Relaxed structures: Pnnm CuSe2(010) on Pnma MoO3(100)

3 cells of CuSe2(010) on 4 of MoO3(100), with [001] along [010]; the film is strained by +3.9% and −1.3% in the plane and −1.5% along its normal. The learned potential PET-MAD placed the film on the substrate, for up to three pairs of terminations. DFT then relaxed up to 6 Å on each side of the interface, with the rest of the substrate held and the rest of the film rigid, and the same atoms of each slab alone.

The interface (12 Cu, 24 Mo, 72 O and 24 Se atoms), relaxed in r2SCAN+rVV10:
132
Lattice="3.6869 0 0 0 15.6058 0 0 0 46.08" pbc="T T F"
O 0.919 0.112 6.694
O 0.919 4.014 6.694
O 0.919 7.915 6.694
O 0.919 11.816 6.694
Mo 0.919 0.282 8.35
Mo 0.919 4.184 8.35
Mo 0.919 8.085 8.35
Mo 0.919 11.987 8.35
O 0.918 2.015 8.567
O 0.918 5.917 8.567
O 0.918 9.818 8.567
O 0.918 13.72 8.567
O 2.762 3.886 8.891
O 2.762 7.787 8.891
O 2.762 11.689 8.891
O 2.762 15.59 8.891
O 0.917 0.001 10.728
O 0.917 3.903 10.728
O 0.917 7.804 10.728
O 0.917 11.706 10.728
O 2.76 1.88 11.028
O 2.76 5.781 11.028
O 2.76 9.682 11.028
O 2.76 13.584 11.028
Mo 2.764 3.609 11.256
Mo 2.764 7.51 11.256
Mo 2.764 11.412 11.256
Mo 2.764 15.313 11.256
O 2.765 3.767 12.921
O 2.765 7.669 12.921
O 2.765 11.57 12.921
O 2.765 15.472 12.921
O 0.922 1.817 13.515
O 0.922 5.718 13.515
O 0.922 9.62 13.515
O 0.922 13.521 13.515
Mo 0.922 1.651 15.181
Mo 0.922 5.553 15.181
Mo 0.922 9.454 15.181
Mo 0.922 13.355 15.181
O 0.922 3.819 15.404
O 0.922 7.721 15.404
O 0.922 11.622 15.404
O 0.922 15.523 15.404
O 2.765 1.95 15.712
O 2.765 5.852 15.712
O 2.765 9.753 15.712
O 2.765 13.655 15.712
O 0.922 1.951 17.532
O 0.922 5.853 17.532
O 0.922 9.754 17.532
O 0.922 13.655 17.532
O 2.765 0.082 17.84
O 2.765 3.984 17.84
O 2.765 7.885 17.84
O 2.765 11.787 17.84
Mo 2.765 2.25 18.063
Mo 2.765 6.152 18.063
Mo 2.765 10.053 18.063
Mo 2.765 13.955 18.063
O 2.765 2.085 19.729
O 2.765 5.986 19.729
O 2.765 9.888 19.729
O 2.765 13.789 19.729
O 0.922 0.134 20.323
O 0.922 4.035 20.323
O 0.922 7.937 20.323
O 0.922 11.838 20.323
Mo 0.922 0.309 21.979
Mo 0.921 4.21 21.983
Mo 0.922 8.094 21.989
Mo 0.922 11.999 21.987
O 0.922 2.039 22.194
O 0.921 5.941 22.215
O 0.922 9.825 22.221
O 0.922 13.727 22.206
O 2.766 0 22.496
O 2.765 3.932 22.506
O 2.766 7.811 22.546
O 2.765 11.709 22.533
O 0.925 3.901 24.333
O 0.922 15.595 24.275
O 0.921 7.775 24.393
O 0.922 11.693 24.36
O 2.767 1.887 24.507
O 2.764 5.769 24.744
O 2.765 9.685 24.747
O 2.766 13.602 24.694
Mo 2.768 3.607 24.847
Mo 2.766 15.356 24.81
Mo 2.765 7.523 24.936
Mo 2.766 11.441 24.901
O 2.767 0.042 26.462
O 2.768 3.594 26.528
O 2.765 7.679 26.611
O 2.766 11.656 26.566
Se 0.925 9.827 28.609
Se 0.925 4.75 28.674
Se 0.924 14.976 28.761
Cu 2.769 3.266 29.507
Cu 2.768 8.419 29.493
Cu 2.768 13.574 29.561
Se 0.925 1.498 29.839
Se 0.925 11.859 29.833
Se 0.925 6.726 29.937
Se 2.77 4.177 31.784
Se 2.769 9.387 31.783
Se 2.769 14.576 31.807
Cu 0.926 0.647 32.407
Cu 0.926 5.834 32.43
Cu 0.926 11.033 32.399
Se 2.769 2.252 33.113
Se 2.769 7.471 33.125
Se 2.769 12.647 33.123
Se 0.928 4.851 34.796
Se 0.928 10.052 34.796
Se 0.928 15.254 34.796
Cu 2.769 3.214 35.538
Cu 2.769 8.416 35.538
Cu 2.769 13.618 35.538
Se 0.923 1.564 36.146
Se 0.923 6.766 36.146
Se 0.923 11.968 36.146
Se 2.769 4.066 38.044
Se 2.769 9.268 38.044
Se 2.769 14.47 38.044
Cu 0.926 0.629 38.384
Cu 0.926 5.831 38.384
Cu 0.926 11.033 38.384
Se 2.767 2.054 39.3
Se 2.767 7.256 39.3
Se 2.767 12.458 39.3

The strained slab of Pnnm CuSe2(010) alone (12 Cu and 24 Se atoms), relaxed in r2SCAN+rVV10:
36
Lattice="3.6869 0 0 0 15.6058 0 0 0 24" pbc="T T F"
Se 0.937 4.662 6.684
Se 0.936 9.864 6.683
Se 0.936 15.065 6.684
Cu 2.78 3.248 7.572
Cu 2.78 8.45 7.572
Cu 2.78 13.652 7.573
Se 0.937 1.514 7.889
Se 0.938 6.716 7.89
Se 0.937 11.918 7.89
Se 2.783 4.202 9.832
Se 2.783 9.404 9.832
Se 2.781 14.606 9.832
Cu 0.938 0.657 10.441
Cu 0.939 5.859 10.441
Cu 0.939 11.061 10.44
Se 2.782 2.269 11.154
Se 2.782 7.472 11.154
Se 2.782 12.674 11.154
Se 0.943 4.875 12.835
Se 0.943 10.077 12.835
Se 0.943 15.279 12.835
Cu 2.784 3.238 13.577
Cu 2.784 8.44 13.577
Cu 2.784 13.642 13.577
Se 0.938 1.588 14.185
Se 0.938 6.79 14.185
Se 0.938 11.992 14.185
Se 2.784 4.091 16.083
Se 2.784 9.293 16.083
Se 2.784 14.495 16.083
Cu 0.94 0.654 16.423
Cu 0.94 5.856 16.423
Cu 0.94 11.058 16.423
Se 2.782 2.078 17.339
Se 2.782 7.28 17.339
Se 2.782 12.482 17.339
